Relaxed structures from a DFT study of I on S's site at the intrinsic stacking fault on (111) in ZnS (F-43m)

They can include metastable forms and reference structures, such as a clean host or a free molecule. Learned potentials proposed many of the starting structures, and made any amorphous part.

A guest at one site (IS95Zn96, charge +1), relaxed in r2SCAN:
192
Lattice="11.4345 -6.6017 0 0 13.2034 0 0 0 24.9151" pbc="T T T"
S 5.71 -3.297 2.316
S 9.528 -3.301 2.317
S 0 0 2.318
S 3.812 0.001 2.317
S 7.623 0 2.325
S 1.907 3.301 2.317
S 5.725 3.305 2.316
S 9.53 3.299 2.317
S 0 6.592 2.316
S 3.812 6.601 2.325
S 7.623 6.603 2.317
S 1.905 9.901 2.317
Zn 7.616 -4.397 3.071
Zn 1.908 -1.101 3.079
Zn 5.716 -1.099 3.09
Zn 9.528 -1.103 3.09
Zn 0 2.202 3.078
Zn 3.82 2.205 3.071
Zn 7.626 2.201 3.09
Zn 1.907 5.499 3.09
Zn 5.719 5.503 3.09
Zn 9.527 5.5 3.078
Zn 0 8.793 3.071
Zn 3.809 8.802 3.09
S 7.604 -4.39 5.408
S 1.907 -1.101 5.421
S 5.713 -1.097 5.43
S 9.528 -1.106 5.43
S 0 2.201 5.421
S 3.832 2.212 5.408
S 7.629 2.202 5.43
S 1.907 5.495 5.43
S 5.722 5.505 5.43
S 9.528 5.5 5.421
S 0 8.779 5.408
S 3.806 8.804 5.43
Zn 9.505 -5.488 6.139
Zn 1.931 1.114 6.139
Zn 0 10.974 6.139
Zn 3.812 -2.201 6.195
Zn 7.618 -2.197 6.193
Zn 5.724 1.103 6.193
Zn 9.528 1.093 6.193
Zn 0 4.4 6.195
Zn 3.817 4.405 6.193
Zn 7.624 4.401 6.195
Zn 1.907 7.695 6.193
Zn 5.711 7.705 6.193
S 9.49 -5.479 8.491
S 3.81 -2.2 8.543
S 7.615 -2.2 8.536
S 1.945 1.123 8.491
S 5.723 1.107 8.536
S 9.533 1.092 8.536
S 0 4.398 8.543
S 3.821 4.402 8.536
S 7.626 4.402 8.543
S 1.902 7.694 8.536
S 5.713 7.709 8.536
S 0 10.957 8.491
Zn 0 0 8.913
Zn 5.715 -3.3 9.324
Zn 9.522 -3.285 9.305
Zn 3.83 -0.003 9.305
Zn 7.623 0 9.307
Zn 1.913 3.317 9.305
Zn 5.72 3.302 9.324
Zn 9.518 3.286 9.305
Zn 0 6.599 9.324
Zn 3.812 6.602 9.307
Zn 7.606 6.599 9.305
Zn 1.917 9.888 9.305
S 7.624 0 11.649
S 3.812 6.601 11.649
S 5.711 -3.297 11.668
S 9.507 -3.248 11.658
I 0.001 -0.001 11.651
S 3.868 -0.008 11.658
S 5.725 3.304 11.668
S 9.495 3.256 11.658
S 1.928 3.353 11.658
S 0.001 6.594 11.667
S 7.567 6.594 11.658
S 1.941 9.858 11.658
Zn 3.818 -2.205 12.484
Zn 7.59 -2.169 12.465
Zn 5.762 1.112 12.465
Zn 9.518 1.055 12.465
Zn 0 4.408 12.483
Zn 3.845 4.433 12.465
Zn 7.617 4.397 12.483
Zn 1.917 7.657 12.465
Zn 5.673 7.714 12.465
Zn 9.214 -5.32 12.583
Zn 2.223 1.283 12.584
Zn 0 10.636 12.583
S 9.502 -5.486 14.844
S 3.808 -2.199 14.806
S 7.617 -2.197 14.795
S 1.934 1.115 14.844
S 5.724 1.103 14.795
S 9.529 1.092 14.795
S 0 4.396 14.806
S 3.818 4.405 14.795
S 7.628 4.403 14.806
S 1.907 7.694 14.795
S 5.712 7.705 14.795
S 0.001 10.971 14.844
Zn 5.718 -3.301 15.59
Zn 9.521 -3.271 15.615
Zn 0.001 -0.001 15.568
Zn 3.843 -0.008 15.615
Zn 7.624 -0.001 15.592
Zn 1.915 3.331 15.615
Zn 5.718 3.301 15.591
Zn 9.507 3.277 15.615
Zn 0.001 6.601 15.591
Zn 3.812 6.601 15.592
Zn 7.593 6.594 15.615
Zn 1.928 9.879 15.615
S 5.718 -3.301 17.913
S 9.527 -3.296 17.928
S 0.001 -0.001 17.892
S 3.818 -0.001 17.928
S 7.624 -0.001 17.913
S 1.908 3.306 17.928
S 5.717 3.3 17.913
S 9.525 3.296 17.928
S 0.001 6.602 17.913
S 3.812 6.601 17.913
S 7.618 6.6 17.928
S 1.91 9.897 17.928
Zn 7.62 -4.399 18.703
Zn 1.905 -1.1 18.694
Zn 5.724 -1.105 18.704
Zn 9.529 -1.093 18.704
Zn 0 2.199 18.694
Zn 3.816 2.202 18.703
Zn 7.617 2.196 18.704
Zn 1.906 5.509 18.704
Zn 5.711 5.497 18.703
Zn 9.53 5.502 18.694
Zn 0 8.798 18.703
Zn 3.819 8.798 18.704
S 7.622 -4.401 21.027
S 1.904 -1.099 21.018
S 5.719 -1.101 21.026
S 9.529 -1.099 21.026
S 0 2.197 21.018
S 3.813 2.201 21.027
S 7.622 2.199 21.026
S 1.906 5.503 21.026
S 5.716 5.501 21.026
S 9.532 5.503 21.018
S 0 8.801 21.027
S 3.813 8.801 21.026
Zn 9.529 -5.502 21.799
Zn 3.81 -2.2 21.796
Zn 7.624 -2.201 21.804
Zn 1.906 1.1 21.799
Zn 5.718 1.099 21.804
Zn 9.529 1.1 21.804
Zn 0 4.399 21.796
Zn 3.811 4.401 21.804
Zn 7.625 4.402 21.796
Zn 1.907 7.702 21.804
Zn 5.718 7.701 21.804
Zn 0 11.003 21.799
S 9.529 -5.502 24.128
S 3.809 -2.199 24.125
S 7.622 -2.2 24.132
S 1.906 1.1 24.128
S 5.719 1.1 24.132
S 9.529 1.099 24.132
S 0 4.398 24.125
S 3.813 4.402 24.132
S 7.626 4.402 24.125
S 1.906 7.701 24.132
S 5.716 7.702 24.132
S 0 11.003 24.128
Zn 5.714 -3.299 24.897
Zn 9.529 -3.301 24.898
Zn 0 0 24.898
Zn 3.812 0 24.898
Zn 7.623 0 24.905
Zn 1.906 3.301 24.898
Zn 5.721 3.303 24.897
Zn 9.529 3.301 24.898
Zn 0 6.597 24.897
Zn 3.812 6.602 24.905
Zn 7.623 6.602 24.898
Zn 1.906 9.902 24.898

A guest at one site (IS95Zn96, charge +1), relaxed in r2SCAN:
192
Lattice="11.4345 -6.6017 0 0 13.2034 0 0 0 24.9151" pbc="T T T"
Zn 9.531 -3.302 0.001
Zn 5.716 3.3 0.001
Zn 1.906 9.905 0.001
S 5.717 -3.301 2.324
S 9.53 -3.301 2.33
S 0.001 0 2.327
S 3.812 0 2.327
S 7.623 0.001 2.324
S 1.906 3.3 2.327
S 5.717 3.3 2.33
S 9.53 3.301 2.324
S 0 6.601 2.324
S 3.812 6.601 2.324
S 7.624 6.602 2.324
S 1.906 9.903 2.33
Zn 7.622 -4.401 3.095
Zn 1.906 -1.099 3.098
Zn 5.718 -1.101 3.096
Zn 9.528 -1.099 3.095
Zn 0.002 2.2 3.098
Zn 3.811 2.2 3.098
Zn 7.625 2.201 3.095
Zn 1.906 5.502 3.096
Zn 5.719 5.502 3.095
Zn 9.529 5.501 3.096
Zn 0 8.8 3.095
Zn 3.812 8.8 3.095
S 7.619 -4.399 5.429
S 1.906 -1.1 5.434
S 5.717 -1.1 5.431
S 9.525 -1.098 5.429
S 0 2.2 5.434
S 3.811 2.2 5.434
S 7.627 2.203 5.429
S 1.906 5.501 5.431
S 5.722 5.503 5.429
S 9.529 5.502 5.431
S 0.001 8.797 5.429
S 3.811 8.797 5.429
Zn 9.523 -5.499 6.189
Zn 7.622 -2.2 6.199
Zn 11.43 -2.197 6.189
Zn 1.906 1.1 6.198
Zn 5.723 1.103 6.189
Zn 9.529 1.1 6.199
Zn 3.817 4.405 6.189
Zn 7.624 4.402 6.199
Zn 1.906 7.701 6.199
Zn 5.718 7.702 6.199
Zn 0 10.997 6.189
Zn 3.812 10.997 6.189
S 7.623 -2.201 8.539
S 11.423 -2.192 8.528
S 1.906 1.1 8.547
S 5.731 1.106 8.528
S 9.529 1.1 8.538
S 3.823 4.409 8.528
S 7.623 4.401 8.539
S 11.433 4.386 8.528
S 1.906 7.702 8.539
S 5.717 7.702 8.539
S 9.516 7.708 8.528
S 3.813 10.988 8.528
Zn 5.722 -3.304 9.309
Zn 9.527 -3.3 9.311
Zn 3.838 -0.015 9.259
Zn 7.628 -0.003 9.309
Zn 1.906 3.331 9.259
Zn 5.719 3.302 9.311
Zn 9.524 3.298 9.309
Zn 0 6.607 9.309
Zn 3.812 6.607 9.309
Zn 7.618 6.599 9.309
Zn 11.408 6.587 9.259
Zn 1.906 9.9 9.311
S 3.853 -0.024 11.616
S 1.906 3.349 11.616
S 11.393 6.578 11.616
S 5.725 -3.303 11.656
S 9.531 -3.302 11.663
S 7.629 -0.005 11.656
S 5.715 3.299 11.662
S 9.521 3.299 11.656
S 0.002 6.609 11.656
S 3.81 6.609 11.656
S 7.617 6.596 11.656
S 1.906 9.905 11.663
Zn 1.906 1.1 12.026
Zn 7.624 -2.201 12.441
Zn 11.423 -2.186 12.428
Zn 5.736 1.103 12.428
Zn 9.529 1.1 12.431
Zn 3.823 4.416 12.428
Zn 7.622 4.4 12.441
Zn 11.427 4.384 12.428
Zn 1.906 7.703 12.441
Zn 5.717 7.702 12.431
Zn 9.51 7.704 12.428
Zn 3.819 10.986 12.429
S 7.629 -2.204 14.784
S 11.402 -2.156 14.781
I 1.905 1.1 14.776
S 5.773 1.106 14.78
S 9.529 1.1 14.774
S 11.412 4.35 14.78
S 3.845 4.446 14.78
S 7.617 4.398 14.784
S 1.906 7.709 14.784
S 5.718 7.702 14.774
S 9.473 7.708 14.78
S 3.834 10.952 14.781
Zn 9.522 -3.297 15.592
Zn 7.667 -0.015 15.582
Zn 11.426 0.045 15.582
Zn 5.724 3.305 15.592
Zn 9.494 3.27 15.582
Zn 3.821 6.647 15.582
Zn 7.579 6.587 15.582
Zn 1.906 9.895 15.592
Zn 5.752 9.872 15.582
Zn 4.125 -0.18 15.705
Zn 1.906 3.663 15.705
Zn 11.12 6.42 15.706
S 5.723 -3.303 17.909
S 9.525 -3.298 17.91
S 7.628 -0.004 17.909
S 5.722 3.304 17.91
S 9.523 3.299 17.909
S 0.001 6.608 17.909
S 3.811 6.608 17.909
S 7.619 6.598 17.909
S 1.906 9.898 17.91
S 3.834 -0.013 17.963
S 1.906 3.327 17.963
S 11.413 6.589 17.963
Zn 11.414 -4.389 18.708
Zn 5.753 -1.12 18.738
Zn 9.534 -1.095 18.701
Zn 3.833 2.213 18.708
Zn 7.625 2.194 18.701
Zn 11.428 2.203 18.701
Zn 1.906 5.542 18.738
Zn 5.712 5.506 18.701
Zn 9.494 5.481 18.739
Zn 3.818 8.805 18.701
Zn 7.622 8.796 18.701
Zn 1.906 12.079 18.708
S 7.625 -4.403 21.023
S 1.906 -1.101 21.027
S 5.726 -1.105 21.048
S 9.532 -1.101 21.023
S 0 2.201 21.027
S 3.812 2.201 21.027
S 7.622 2.199 21.023
S 1.906 5.512 21.048
S 5.715 5.501 21.023
S 9.52 5.496 21.048
S -0.001 8.805 21.023
S 3.813 8.805 21.023
Zn 9.527 -5.5 21.813
Zn 7.635 -2.207 21.817
Zn 11.433 -2.199 21.813
Zn 1.906 1.1 21.81
Zn 5.72 1.101 21.813
Zn 9.529 1.1 21.807
Zn 3.814 4.403 21.813
Zn 7.612 4.395 21.817
Zn 1.906 7.715 21.817
Zn 5.718 7.702 21.807
Zn 0 11.001 21.813
Zn 3.812 11.001 21.813
S 9.53 -5.501 24.137
S 3.811 -2.2 24.137
S 7.627 -2.203 24.139
S 1.906 1.1 24.134
S 5.717 1.101 24.137
S 9.529 1.1 24.131
S 0 4.4 24.137
S 3.812 4.4 24.137
S 7.62 4.399 24.139
S 1.906 7.706 24.139
S 5.718 7.702 24.132
S 0.001 11.003 24.137
Zn 5.718 -3.302 24.91
Zn 0.001 0 24.912
Zn 3.812 0 24.912
Zn 7.624 0 24.91
Zn 1.906 3.301 24.912
Zn 9.529 3.3 24.91
Zn 0 6.602 24.91
Zn 3.812 6.602 24.91
Zn 7.623 6.602 24.91

A guest at one site (IS95Zn96, charge +1), relaxed in r2SCAN:
192
Lattice="11.4345 -6.6017 0 0 13.2034 0 0 0 24.9151" pbc="T T T"
S 9.51 -3.29 2.297
S -0.001 0 2.31
S 3.813 0 2.31
S 7.62 0.004 2.317
S 11.433 -0.004 2.317
S 1.906 3.302 2.31
S 5.737 3.312 2.297
S 9.533 3.302 2.317
S 3.813 6.598 2.317
S 7.626 6.605 2.317
S 1.906 9.88 2.297
S 5.713 9.903 2.317
Zn 11.41 -4.387 3.029
Zn 3.836 2.215 3.03
Zn 1.906 12.075 3.03
Zn 7.618 -4.399 3.082
Zn 5.719 -1.101 3.079
Zn 9.525 -1.097 3.082
Zn 7.628 2.203 3.082
Zn 1.906 5.503 3.079
Zn 5.722 5.505 3.082
Zn 9.527 5.501 3.079
Zn -0.001 8.797 3.082
Zn 3.813 8.797 3.082
S 7.621 -4.398 5.425
S 11.394 -4.378 5.382
S 5.724 -1.104 5.426
S 9.526 -1.1 5.425
S 3.851 2.224 5.382
S 7.625 2.203 5.425
S 1.906 5.509 5.426
S 5.721 5.502 5.425
S 9.522 5.498 5.426
S 0.002 8.8 5.425
S 3.81 8.8 5.425
S 1.906 12.057 5.382
Zn 1.905 1.1 5.796
Zn 3.833 -2.208 6.189
Zn 7.629 -2.204 6.208
Zn 5.734 1.086 6.189
Zn 9.529 1.1 6.19
Zn 0.004 4.423 6.189
Zn 3.808 4.423 6.189
Zn 7.617 4.398 6.208
Zn 11.414 4.394 6.189
Zn 1.906 7.71 6.208
Zn 5.717 7.702 6.19
Zn 9.512 7.688 6.189
S 7.628 -2.203 8.547
S 11.398 -2.157 8.538
I 1.906 1.1 8.531
S 5.773 1.11 8.538
S 9.529 1.1 8.529
S 11.415 4.348 8.538
S 3.848 4.445 8.538
S 7.618 4.398 8.547
S 1.906 7.708 8.547
S 5.717 7.702 8.529
S 9.473 7.712 8.538
S 3.831 10.95 8.538
Zn 7.667 -0.011 9.343
Zn 11.423 0.044 9.343
Zn 9.497 3.269 9.343
Zn 3.824 6.645 9.343
Zn 7.58 6.59 9.343
Zn 5.749 9.871 9.343
Zn 9.52 -3.296 9.363
Zn 5.726 3.306 9.363
Zn 1.906 9.893 9.363
Zn 4.128 -0.182 9.461
Zn 1.906 3.666 9.46
Zn 11.119 6.42 9.46
S 5.723 -3.304 11.674
S 9.532 -3.302 11.685
S 3.839 -0.016 11.723
S 7.629 -0.003 11.674
S 1.906 3.333 11.722
S 5.714 3.299 11.685
S 9.524 3.298 11.674
S 0 6.609 11.674
S 3.812 6.608 11.674
S 7.618 6.599 11.674
S 11.408 6.586 11.722
S 1.906 9.906 11.685
Zn 7.623 -2.2 12.475
Zn 11.412 -2.178 12.499
Zn 1.906 1.101 12.452
Zn 5.748 1.109 12.499
Zn 9.529 1.101 12.474
Zn 3.834 4.423 12.499
Zn 7.624 4.401 12.475
Zn 11.427 4.371 12.499
Zn 1.906 7.702 12.475
Zn 5.718 7.702 12.474
Zn 9.499 7.711 12.499
Zn 3.82 10.972 12.499
S 9.524 -5.498 14.815
S 7.621 -2.199 14.801
S 11.429 -2.197 14.815
S 1.906 1.1 14.779
S 5.723 1.104 14.816
S 9.529 1.101 14.8
S 3.817 4.405 14.815
S 7.625 4.402 14.8
S 1.906 7.7 14.801
S 5.718 7.702 14.8
S 0 10.997 14.815
S 3.812 10.997 14.816
Zn 5.722 -3.304 15.591
Zn 9.522 -3.297 15.596
Zn 0.001 0.001 15.581
Zn 3.811 0.001 15.581
Zn 7.629 -0.002 15.591
Zn 1.906 3.3 15.581
Zn 5.724 3.305 15.596
Zn 9.525 3.297 15.591
Zn -0.001 6.608 15.591
Zn 3.813 6.608 15.591
Zn 7.618 6.6 15.591
Zn 1.906 9.895 15.596
S 5.718 -3.302 17.914
S 9.527 -3.3 17.917
S 0.003 0.002 17.905
S 3.809 0.002 17.905
S 7.624 0 17.914
S 1.906 3.298 17.905
S 5.719 3.302 17.918
S 9.528 3.3 17.914
S 0 6.603 17.914
S 3.812 6.603 17.914
S 7.622 6.602 17.914
S 1.906 9.901 17.918
Zn 7.622 -4.402 18.692
Zn 1.906 -1.1 18.687
Zn 5.716 -1.099 18.684
Zn 9.529 -1.099 18.692
Zn 0.001 2.201 18.687
Zn 3.811 2.201 18.687
Zn 7.624 2.2 18.692
Zn 1.906 5.5 18.684
Zn 5.717 5.503 18.692
Zn 9.531 5.503 18.684
Zn -0.001 8.802 18.692
Zn 3.813 8.802 18.692
S 7.622 -4.401 21.02
S 1.906 -1.1 21.016
S 5.715 -1.099 21.013
S 9.528 -1.099 21.02
S 0.001 2.201 21.016
S 3.811 2.201 21.016
S 7.624 2.201 21.02
S 1.906 5.499 21.013
S 5.718 5.502 21.02
S 9.532 5.503 21.013
S 0 8.801 21.02
S 3.812 8.801 21.02
Zn 9.529 -5.501 21.786
Zn 3.812 -2.2 21.786
Zn 7.62 -2.198 21.785
Zn 1.906 1.1 21.787
Zn 5.717 1.1 21.786
Zn 9.529 1.1 21.793
Zn 0 4.401 21.786
Zn 3.812 4.401 21.786
Zn 7.627 4.403 21.785
Zn 1.906 7.698 21.785
Zn 5.718 7.702 21.793
Zn 0 11.003 21.786
S 9.528 -5.5 24.121
S 3.811 -2.201 24.121
S 7.616 -2.196 24.119
S 1.906 1.1 24.122
S 5.718 1.101 24.121
S 9.529 1.1 24.128
S -0.001 4.401 24.121
S 3.813 4.401 24.121
S 7.631 4.406 24.119
S 1.906 7.694 24.119
S 5.717 7.702 24.128
S 0.001 11.002 24.121
Zn 5.715 -3.301 24.892
Zn 9.522 -3.296 24.874
Zn 3.813 -0.001 24.883
Zn 7.622 0.002 24.892
Zn 1.906 3.303 24.883
Zn 5.725 3.305 24.874
Zn 9.531 3.301 24.892
Zn -0.001 6.6 24.892
Zn 3.813 6.6 24.892
Zn 7.624 6.604 24.892
Zn 11.433 6.601 24.883
Zn 1.906 9.894 24.874

A guest at one site (IS95Zn96, charge +1), relaxed in r2SCAN:
192
Lattice="11.4345 -6.6017 0 0 13.2034 0 0 0 24.9151" pbc="T T T"
Zn 5.729 -3.308 0.014
Zn 9.528 -3.3 0.011
Zn 0.001 0 0.007
Zn 3.814 0.001 0.01
Zn 7.624 0 0.003
Zn 1.908 3.302 0.011
Zn 5.707 3.294 0.014
Zn 9.529 3.298 0.01
Zn 0.001 6.615 0.014
Zn 3.812 6.602 0.003
Zn 7.622 6.602 0.011
Zn 1.906 9.9 0.01
S 5.722 -3.303 2.337
S 9.529 -3.302 2.334
S 0.001 0 2.331
S 3.812 0 2.334
S 7.623 0 2.328
S 1.906 3.3 2.334
S 5.714 3.299 2.337
S 9.53 3.301 2.334
S 0.001 6.606 2.337
S 3.812 6.602 2.328
S 7.624 6.602 2.334
S 1.906 9.903 2.334
Zn 7.626 -4.403 3.115
Zn 1.906 -1.1 3.11
Zn 5.719 -1.1 3.107
Zn 9.529 -1.099 3.107
Zn 0.001 2.2 3.11
Zn 3.81 2.199 3.115
Zn 7.623 2.199 3.107
Zn 1.907 5.502 3.107
Zn 5.717 5.501 3.107
Zn 9.53 5.502 3.11
Zn 0.001 8.805 3.114
Zn 3.812 8.801 3.107
S 7.625 -4.402 5.443
S 1.906 -1.1 5.44
S 5.718 -1.099 5.436
S 9.528 -1.101 5.436
S 0.001 2.2 5.44
S 3.811 2.2 5.443
S 7.624 2.2 5.436
S 1.907 5.501 5.436
S 5.717 5.502 5.436
S 9.53 5.502 5.44
S 0.001 8.803 5.443
S 3.811 8.801 5.436
Zn 9.53 -5.502 6.212
Zn 3.813 -2.201 6.204
Zn 7.623 -2.199 6.208
Zn 1.905 1.1 6.212
Zn 5.719 1.1 6.208
Zn 9.529 1.099 6.208
Zn 0.001 4.402 6.204
Zn 3.813 4.402 6.208
Zn 7.622 4.4 6.204
Zn 1.907 7.701 6.208
Zn 5.716 7.702 6.208
Zn 0.001 11.004 6.212
S 9.529 -5.501 8.548
S 3.815 -2.202 8.538
S 7.621 -2.199 8.542
S 1.906 1.1 8.548
S 5.721 1.101 8.542
S 9.529 1.097 8.542
S 0.001 4.404 8.538
S 3.814 4.403 8.542
S 7.621 4.4 8.538
S 1.907 7.699 8.542
S 5.715 7.703 8.542
S 0.001 11.003 8.548
Zn 5.719 -3.301 9.315
Zn 9.529 -3.295 9.305
Zn 0.001 0 9.317
Zn 3.817 -0.002 9.305
Zn 7.624 0 9.317
Zn 1.907 3.307 9.305
Zn 5.717 3.3 9.315
Zn 9.524 3.297 9.305
Zn 0.001 6.603 9.315
Zn 3.812 6.602 9.317
Zn 7.618 6.599 9.305
Zn 1.911 9.899 9.305
S 9.529 -3.287 11.649
S 3.825 -0.007 11.649
S 1.907 3.315 11.649
S 9.517 3.293 11.649
S 7.611 6.595 11.649
S 1.918 9.895 11.649
S 5.721 -3.303 11.659
S 0.001 0 11.671
S 7.624 0 11.661
S 5.715 3.299 11.659
S 0.001 6.605 11.659
S 3.812 6.602 11.661
Zn 9.503 -5.486 12.384
Zn 3.817 -2.203 12.427
Zn 7.621 -2.198 12.433
Zn 1.933 1.116 12.384
Zn 5.722 1.101 12.433
Zn 9.529 1.096 12.433
Zn 0.001 4.406 12.428
Zn 3.815 4.404 12.433
Zn 7.619 4.398 12.428
Zn 1.907 7.698 12.433
Zn 5.714 7.703 12.433
Zn 0.001 10.972 12.384
S 9.486 -5.477 14.74
S 1.95 1.125 14.74
S 0.001 10.953 14.74
S 3.819 -2.205 14.777
S 7.622 -2.2 14.779
S 5.72 1.101 14.779
S 9.529 1.098 14.779
S 0.001 4.409 14.777
S 3.814 4.402 14.779
S 7.617 4.397 14.777
S 1.907 7.7 14.779
S 5.716 7.703 14.779
Zn 0.001 0 15.14
Zn 9.534 -3.278 15.546
Zn 3.83 -0.016 15.546
Zn 7.624 0 15.548
Zn 1.901 3.324 15.546
Zn 9.507 3.294 15.546
Zn 3.812 6.601 15.548
Zn 7.606 6.586 15.546
Zn 1.929 9.895 15.546
Zn 5.725 -3.305 15.559
Zn 5.711 3.297 15.559
Zn 0.001 6.61 15.559
S 5.723 -3.304 17.898
S 9.495 -3.256 17.894
I 0.001 -0.001 17.889
S 3.868 0.007 17.894
S 7.624 0 17.887
S 9.508 3.249 17.894
S 1.941 3.345 17.894
S 5.713 3.297 17.898
S 0.001 6.607 17.898
S 3.812 6.601 17.887
S 7.568 6.609 17.894
S 1.928 9.851 17.894
Zn 7.615 -4.397 18.705
Zn 5.762 -1.115 18.695
Zn 9.52 -1.056 18.694
Zn 3.821 2.205 18.705
Zn 7.59 2.17 18.694
Zn 1.916 5.546 18.694
Zn 5.674 5.487 18.694
Zn 0.001 8.792 18.705
Zn 3.846 8.771 18.694
Zn 2.22 -1.281 18.817
Zn 0.001 2.561 18.816
Zn 9.217 5.321 18.817
S 7.619 -4.399 21.023
S 5.722 -1.105 21.022
S 9.531 -1.095 21.022
S 3.817 2.203 21.023
S 7.618 2.198 21.022
S 1.905 5.507 21.022
S 5.713 5.497 21.022
S 0.001 8.797 21.023
S 3.818 8.8 21.022
S 1.929 -1.113 21.075
S 0.001 2.226 21.076
S 9.507 5.488 21.076
Zn 9.509 -5.49 21.821
Zn 7.629 -2.196 21.814
Zn 1.927 1.112 21.821
Zn 5.719 1.093 21.814
Zn 9.523 1.102 21.814
Zn 3.807 4.406 21.814
Zn 1.913 7.704 21.814
Zn 5.717 7.695 21.814
Zn 0.001 10.978 21.821
Zn 3.847 -2.221 21.851
Zn 0.001 4.441 21.851
Zn 7.589 4.381 21.851
S 9.529 -5.501 24.14
S 7.626 -2.201 24.136
S 1.907 1.1 24.14
S 5.716 1.098 24.136
S 9.528 1.103 24.136
S 3.809 4.4 24.136
S 1.907 7.704 24.136
S 5.72 7.7 24.136
S 0.001 11.002 24.14
S 3.821 -2.206 24.161
S 0.001 4.411 24.161
S 7.615 4.396 24.161
